Relaxed structures: AgBi3O6

In AgBi3O6, every Bi atom was replaced by P, As or Sb. Each began in the structure of AgBi3O6, and the atoms and the lattice relaxed within its symmetry.

AgBi3O6 (P2/m), relaxed in PBEsol (our DFT code):
{"group": "P2/m", "cell": {"a": 3.922, "b": 5.664, "c": 6.916, "beta": 101.55}, "sites": [["Ag", "1c", 0, 0, 0.5], ["Bi", "1a", 0, 0, 0], ["Bi", "2n", 0.3836, 0.5, 0.7346], ["O", "2j", 0.5, 0.2659, 0], ["O", "4o", 0.0895, 0.2435, 0.3081]]}

AgBi3O6 (P2/m), relaxed in MS-B86bl (VASP):
{"group": "P2/m", "cell": {"a": 3.991, "b": 5.714, "c": 7.015, "beta": 100.61}, "sites": [["Ag", "1c", 0, 0, 0.5], ["Bi", "1a", 0, 0, 0], ["Bi", "2n", 0.3856, 0.5, 0.7379], ["O", "2j", 0.5, 0.2661, 0], ["O", "4o", 0.0733, 0.2424, 0.3044]]}

AgBi3O6 (P2/m), relaxed in LDA (CP2K):
{"group": "P2/m", "cell": {"a": 3.913, "b": 5.654, "c": 6.891, "beta": 101.63}, "sites": [["Ag", "1c", 0, 0, 0.5], ["Bi", "1a", 0, 0, 0], ["Bi", "2n", 0.3813, 0.5, 0.7328], ["O", "2j", 0.5, 0.2658, 0], ["O", "4o", 0.0916, 0.2433, 0.3082]]}

AgP3O6 (P2/m), unstable to distortion according to a learned potential, relaxed in r2SCAN (our DFT code):
{"group": "P2/m", "cell": {"a": 4.697, "b": 4.823, "c": 6.501, "beta": 102.74}, "sites": [["Ag", "1c", 0, 0, 0.5], ["O", "2j", 0.5, 0.2754, 0], ["O", "4o", 0.0041, 0.2368, 0.1787], ["P", "1a", 0, 0, 0], ["P", "2n", 0.2893, 0.5, 0.8288]]}

AgP3O6 (P2/m), unstable to distortion according to a learned potential, relaxed in MS-B86bl (VASP):
{"group": "P2/m", "cell": {"a": 4.806, "b": 4.893, "c": 6.555, "beta": 98.97}, "sites": [["Ag", "1c", 0, 0, 0.5], ["O", "2j", 0.5, 0.2767, 0], ["O", "4o", 0.0165, 0.2353, 0.8245], ["P", "1a", 0, 0, 0], ["P", "2n", 0.3074, 0.5, 0.8332]]}

AgP3O6 (P2/m), unstable to distortion according to a learned potential, relaxed in HSE06 (our DFT code):
{"group": "P2/m", "cell": {"a": 4.709, "b": 4.805, "c": 6.528, "beta": 98.37}, "sites": [["Ag", "1c", 0, 0, 0.5], ["O", "2j", 0.5, 0.2759, 0], ["O", "4o", 0.0177, 0.2362, 0.8262], ["P", "1a", 0, 0, 0], ["P", "2n", 0.3092, 0.5, 0.8326]]}

AgAs3O6 (P2/m), unstable to distortion according to a learned potential, relaxed in MS-B86bl (VASP):
{"group": "P2/m", "cell": {"a": 4.207, "b": 5.208, "c": 6.509, "beta": 99.66}, "sites": [["Ag", "1c", 0, 0, 0.5], ["As", "1a", 0, 0, 0], ["As", "2n", 0.3448, 0.5, 0.7672], ["O", "2j", 0.5, 0.2703, 0], ["O", "4o", 0.0084, 0.2537, 0.2655]]}

AgAs3O6 (P2/m), unstable to distortion according to a learned potential, relaxed in HSE06 (our DFT code):
{"group": "P2/m", "cell": {"a": 4.12, "b": 5.153, "c": 6.425, "beta": 99.66}, "sites": [["Ag", "1c", 0, 0, 0.5], ["As", "1a", 0, 0, 0], ["As", "2n", 0.3515, 0.5, 0.7657], ["O", "2j", 0.5, 0.2724, 0], ["O", "4o", 0.0061, 0.2528, 0.2691]]}

AgSb3O6 (P2/m), unstable to distortion according to a learned potential, relaxed in r2SCAN (our DFT code):
{"group": "P2/m", "cell": {"a": 4.257, "b": 5.227, "c": 6.949, "beta": 93.2}, "sites": [["Ag", "1c", 0, 0, 0.5], ["O", "2j", 0.5, 0.2497, 0], ["O", "4o", 0.0024, 0.247, 0.2165], ["Sb", "1a", 0, 0, 0], ["Sb", "2n", 0.3686, 0.5, 0.7732]]}

AgSb3O6 (P2/m), unstable to distortion according to a learned potential, relaxed in MS-B86bl (VASP):
{"group": "P2/m", "cell": {"a": 4.342, "b": 5.288, "c": 7.02, "beta": 92.76}, "sites": [["Ag", "1c", 0, 0, 0.5], ["O", "2j", 0.5, 0.2505, 0], ["O", "4o", 0.0022, 0.247, 0.7837], ["Sb", "1a", 0, 0, 0], ["Sb", "2n", 0.3683, 0.5, 0.7761]]}

AgSb3O6 (P2/m), unstable to distortion according to a learned potential, relaxed in HSE06 (our DFT code):
{"group": "P2/m", "cell": {"a": 4.3, "b": 5.223, "c": 6.97, "beta": 90.83}, "sites": [["Ag", "1c", 0, 0, 0.5], ["O", "2j", 0.5, 0.251, 0], ["O", "4o", 0.0248, 0.2459, 0.213], ["Sb", "1a", 0, 0, 0], ["Sb", "2n", 0.3899, 0.5, 0.2221]]}

AgSb3O6 (P2/m), unstable to distortion according to a learned potential, relaxed in LDA (CP2K):
{"group": "P2/m", "cell": {"a": 3.998, "b": 5.21, "c": 6.912, "beta": 94.85}, "sites": [["Ag", "1c", 0, 0, 0.5], ["O", "2j", 0.5, 0.2441, 0], ["O", "4o", 0.0259, 0.2483, 0.2297], ["Sb", "1a", 0, 0, 0], ["Sb", "2n", 0.3888, 0.5, 0.7588]]}

AgSb3O6 (P2/m), held on the lattice of AgBi3O6, relaxed in PBEsol (our DFT code):
{"group": "P2/m", "cell": {"a": 3.922, "b": 5.664, "c": 6.916, "beta": 101.56}, "sites": [["Ag", "1c", 0, 0, 0.5], ["O", "2j", 0.5, 0.2761, 0], ["O", "4o", 0.0485, 0.2434, 0.2924], ["Sb", "1a", 0, 0, 0], ["Sb", "2n", 0.3602, 0.5, 0.7464]]}

AgSb3O6 (P2/m), held on the lattice of AgBi3O6, relaxed in r2SCAN (our DFT code):
{"group": "P2/m", "cell": {"a": 3.955, "b": 5.677, "c": 6.953, "beta": 101.26}, "sites": [["Ag", "1c", 0, 0, 0.5], ["O", "2j", 0.5, 0.2786, 0], ["O", "4o", 0.0348, 0.2435, 0.2869], ["Sb", "1a", 0, 0, 0], ["Sb", "2n", 0.3557, 0.5, 0.7501]]}

AgSb3O6 (P2/m), held on the lattice of AgBi3O6, relaxed in MS-B86bl (VASP):
{"group": "P2/m", "cell": {"a": 3.99, "b": 5.713, "c": 7.015, "beta": 100.55}, "sites": [["Ag", "1c", 0, 0, 0.5], ["O", "2j", 0.5, 0.2777, 0], ["O", "4o", 0.0295, 0.2414, 0.2885], ["Sb", "1a", 0, 0, 0], ["Sb", "2n", 0.364, 0.5, 0.7504]]}

AgSb3O6 (P2/m), held on the lattice of AgBi3O6, relaxed in HSE06 (our DFT code):
{"group": "P2/m", "cell": {"a": 3.98, "b": 5.651, "c": 6.945, "beta": 100.31}, "sites": [["Ag", "1c", 0, 0, 0.5], ["O", "2j", 0.5, 0.2783, 0], ["O", "4o", 0.0214, 0.2385, 0.2896], ["Sb", "1a", 0, 0, 0], ["Sb", "2n", 0.3671, 0.5, 0.7504]]}
